Relaxed crystal structures

As4O3S3 (R-3), relaxed in r2SCAN+D4:
{"group": "R-3", "cell": {"a": 6.926, "c": 32.267}, "sites": [["As", "18f", 0.2364, 0.3006, 0.0529], ["As", "6c", 0, 0, 0.1527], ["S", "18f", 0.253, 0.3272, 0.1227], ["O", "18f", 0.2513, 0.0544, 0.0424]]}

(As4S4)(NH3)2 (C2), relaxed in r2SCAN+D4:
{"group": "C2", "cell": {"a": 11.358, "b": 8.488, "c": 6.708, "beta": 114.64}, "sites": [["As", "4c", 0.1667, 0.0961, 0.1703], ["As", "4c", 1.0447, 0.8826, 0.2779], ["S", "2a", 0, 0.2663, 0], ["S", "2a", 0, 0.7129, 0], ["S", "4c", 0.1556, -0.0145, -0.1417], ["N", "4c", 0.3328, 0.8494, 0.3774], ["H", "4c", 0.3951, 0.8745, 0.3088], ["H", "4c", 0.3136, 0.7327, 0.3483], ["H", "4c", 0.3806, 0.8641, 0.542]]}

(As4S4)(NH3)2 (C2), relaxed in r2SCAN+rVV10:
{"group": "C2", "cell": {"a": 11.29, "b": 8.438, "c": 6.675, "beta": 114.7}, "sites": [["As", "4c", 0.1679, 0.097, 0.1721], ["As", "4c", 0.0449, 0.8824, 0.2793], ["S", "2a", 0, 0.2686, 0], ["S", "2a", 0, 0.7114, 0], ["S", "4c", 0.157, 0.9856, 0.8584], ["N", "4c", 0.3329, 0.85, 0.378], ["H", "4c", 0.3954, 0.8729, 0.3076], ["H", "4c", 0.3127, 0.7323, 0.351], ["H", "4c", 0.3815, 0.8663, 0.5434]]}

(N2H4)(As4S4) (C2), relaxed in r2SCAN+D4:
{"group": "C2", "cell": {"a": 10.758, "b": 8.757, "c": 7.43, "beta": 131.67}, "sites": [["As", "4c", 0.2202, 0.0917, 0.1928], ["As", "4c", 0.1124, 0.8856, 0.3065], ["S", "2a", 0, 0.2542, 0], ["S", "2a", 0, 0.7216, 0], ["S", "4c", 0.1294, 0.9872, 0.8436], ["N", "4c", 0.4329, 0.8579, 0.3723], ["H", "4c", 0.4809, 0.8787, 0.2941], ["H", "4c", 0.3811, 0.7518, 0.3127]]}

As4S4·2H2O (C2), relaxed in r2SCAN+D4:
{"group": "C2", "cell": {"a": 10.596, "b": 8.47, "c": 6.748, "beta": 114.02}, "sites": [["As", "4c", 0.1766, 0.0965, 0.1669], ["As", "4c", 0.0474, 0.88, 0.2766], ["S", "2a", 0, 0.2631, 0], ["S", "2a", 0, 0.7113, 0], ["S", "4c", 0.1662, 0.9833, 0.8584], ["O", "4c", 0.3518, 0.8262, 0.3795], ["H", "4c", 0.4267, 0.853, 0.3385], ["H", "4c", 0.327, 0.7218, 0.3154]]}

As4S4·2H2O (P1), relaxed in r2SCAN+D4:
{"group": "P1", "cell": {"a": 6.78, "b": 6.74, "c": 6.877, "alpha": 101.96, "beta": 116.01, "gamma": 77.39}, "sites": [["As", "1a", 0.0801, 0.2731, 0.1669], ["As", "1a", 0.664, 0.9759, 0.8169], ["As", "1a", 0.1678, 0.9086, 0.2738], ["As", "1a", -0.0009, 0.8957, 0.7187], ["S", "1a", 0.7086, 0.2943, -0.0045], ["S", "1a", 0.2506, 0.732, -0.0011], ["S", "1a", 0.1367, 0.193, 0.8588], ["S", "1a", 0.8217, 0.8299, 0.1267], ["O", "1a", 0.5568, 0.1479, 0.3998], ["O", "1a", 0.7015, 0.5256, 0.6062], ["H", "1a", 0.5969, 0.2859, 0.4383], ["H", "1a", 0.619, 0.0777, 0.2965], ["H", "1a", 0.8536, 0.4566, 0.6656], ["H", "1a", 0.6532, 0.5107, 0.7155]]}

(As4S4)(NH3)2 (C2), relaxed in r2SCAN+D4:
{"group": "C2", "cell": {"a": 10.232, "b": 8.309, "c": 7.303, "beta": 106.99}, "sites": [["As", "4c", 0.1238, 0.18, 0.0043], ["As", "4c", 0.037, 0.8221, 0.1877], ["S", "4c", 0.2094, -0.0028, 0.2387], ["S", "4c", 0.8861, -0.0007, 0.233], ["N", "4c", 0.0728, 0.3566, 0.315], ["H", "4c", 0.9932, 0.4237, 0.328], ["H", "4c", 0.0918, 0.2693, 0.4163], ["H", "4c", 0.1561, 0.4288, 0.3424]]}

(As4S4)(NH3)2 (P1), relaxed in r2SCAN+D4:
{"group": "P1", "cell": {"a": 6.618, "b": 6.976, "c": 7.302, "alpha": 68.76, "beta": 73.79, "gamma": 64.35}, "sites": [["As", "1a", 0, 0, 0], ["As", "1a", 0.094, 0.0575, 0.6165], ["As", "1a", 0.4934, 0.575, 0.8701], ["As", "1a", 0.563, 0.9199, 0.8276], ["N", "1a", 0.6854, 0.4968, 0.1906], ["N", "1a", 0.8284, 0.6295, 0.5469], ["H", "1a", 0.5783, 0.6003, 0.2742], ["H", "1a", 0.692, 0.3417, 0.2697], ["H", "1a", 0.7688, 0.7822, 0.4511], ["H", "1a", 0.8368, 0.5207, 0.4807], ["H", "1a", 0.843, 0.5003, 0.164], ["H", "1a", 0.9892, 0.5989, 0.56], ["S", "1a", 0.1701, 0.6349, 0.0962], ["S", "1a", 0.2847, 0.7089, 0.6152], ["S", "1a", 0.2774, 0.0774, 0.0417], ["S", "1a", 0.397, 0.1499, 0.5583]]}

As4S4·2H2O (P1), relaxed in r2SCAN+D4:
{"group": "P1", "cell": {"a": 6.541, "b": 6.85, "c": 6.859, "alpha": 68.37, "beta": 78.36, "gamma": 66.5}, "sites": [["As", "1a", 0, 0, 0], ["As", "1a", 0.101, 0.0188, 0.6117], ["As", "1a", 0.4527, 0.5276, 0.953], ["As", "1a", 0.57, 0.866, 0.8725], ["O", "1a", 0.6686, 0.5276, 0.3136], ["O", "1a", 0.8605, 0.4761, 0.6695], ["H", "1a", 0.523, 0.5717, 0.3884], ["H", "1a", 0.8189, 0.5233, 0.526], ["H", "1a", 0.7134, 0.3673, 0.3457], ["H", "1a", 0.9856, 0.5214, 0.6617], ["S", "1a", 0.1398, 0.6271, 0.1539], ["S", "1a", 0.2667, 0.6487, 0.6619], ["S", "1a", 0.2925, 0.0611, 0.055], ["S", "1a", 0.4231, 0.0786, 0.5605]]}

As4OS3·H2O (P1), relaxed in r2SCAN+rVV10:
{"group": "P1", "cell": {"a": 6.474, "b": 6.955, "c": 7.297, "alpha": 124.42, "beta": 126.28, "gamma": 76.86}, "sites": [["As", "1a", 0.0962, 0.2899, 0.2016], ["As", "1a", 0.6348, 0.8693, 0.7967], ["As", "1a", 0.2797, 0.9523, 0.2772], ["As", "1a", -0.1042, 0.7611, 0.601], ["S", "1a", 0.2544, 0.6863, 0.8935], ["S", "1a", 0.066, 0.1367, 0.8205], ["S", "1a", 0.9027, 0.7979, 0.1273], ["O", "1a", 0.7601, 0.1833, 0.0296], ["O", "1a", 0.6357, 0.3398, 0.4239], ["H", "1a", 0.6628, 0.2666, 0.2815], ["H", "1a", 0.7672, 0.2958, 0.551]]}

As4OS3·H2O (P1), relaxed in r2SCAN+D4:
{"group": "P1", "cell": {"a": 6.503, "b": 6.987, "c": 7.319, "alpha": 124.36, "beta": 126.23, "gamma": 76.79}, "sites": [["As", "1a", 0.0962, 0.2899, 0.2016], ["As", "1a", 0.6388, 0.8724, 0.8006], ["As", "1a", 0.28, 0.9535, 0.2769], ["As", "1a", 0.8981, 0.7649, 0.6045], ["S", "1a", 0.255, 0.6902, 0.895], ["S", "1a", 0.0651, 0.1383, 0.8218], ["S", "1a", 0.9058, 0.8004, 0.1287], ["O", "1a", 0.7626, 0.1844, 0.0318], ["O", "1a", 0.6364, 0.3428, 0.4254], ["H", "1a", 0.6642, 0.2706, 0.2843], ["H", "1a", 0.7665, 0.2982, 0.5513]]}

H2As4O2S3 (P1), relaxed in r2SCAN+D4:
{"group": "P1", "cell": {"a": 6.384, "b": 6.99, "c": 7.3, "alpha": 125.62, "beta": 126.63, "gamma": 74.28}, "sites": [["As", "1a", 0.1679, 0.3127, 0.2407], ["As", "1a", 0.5704, 0.8855, 0.7818], ["As", "1a", 0.2415, 0.9416, 0.2524], ["As", "1a", 0.8366, 0.7789, 0.5865], ["S", "1a", 0.1947, 0.6718, 0.8535], ["S", "1a", 0.0031, 0.1491, 0.8008], ["S", "1a", 0.8577, 0.8345, 0.1304], ["O", "1a", 0.6567, 0.2025, -0.0159], ["O", "1a", 0.5134, 0.3461, 0.3518], ["H", "1a", 0.6011, 0.2679, 0.1077], ["H", "1a", 0.6372, 0.3057, 0.4864]]}

As4OS3·H2O (P1), relaxed in r2SCAN+D4:
{"group": "P1", "cell": {"a": 6.313, "b": 7.19, "c": 6.558, "alpha": 63.42, "beta": 71.02, "gamma": 56.78}, "sites": [["As", "1a", 0, 0, 0], ["As", "1a", 0.071, 1.0717, 0.5674], ["As", "1a", 0.1117, 0.5638, 0.8309], ["As", "1a", 0.6347, 0.8742, 0.8382], ["O", "1a", 0.2205, 0.7602, 0.598], ["O", "1a", 0.7791, 0.5381, 0.5815], ["H", "1a", 0.5979, 0.6024, 0.5797], ["H", "1a", -0.164, 0.6139, 0.4267], ["S", "1a", 0.2084, 0.6036, 0.1046], ["S", "1a", 0.6129, 0.0223, 0.0859], ["S", "1a", 0.6899, 0.152, 0.5223]]}
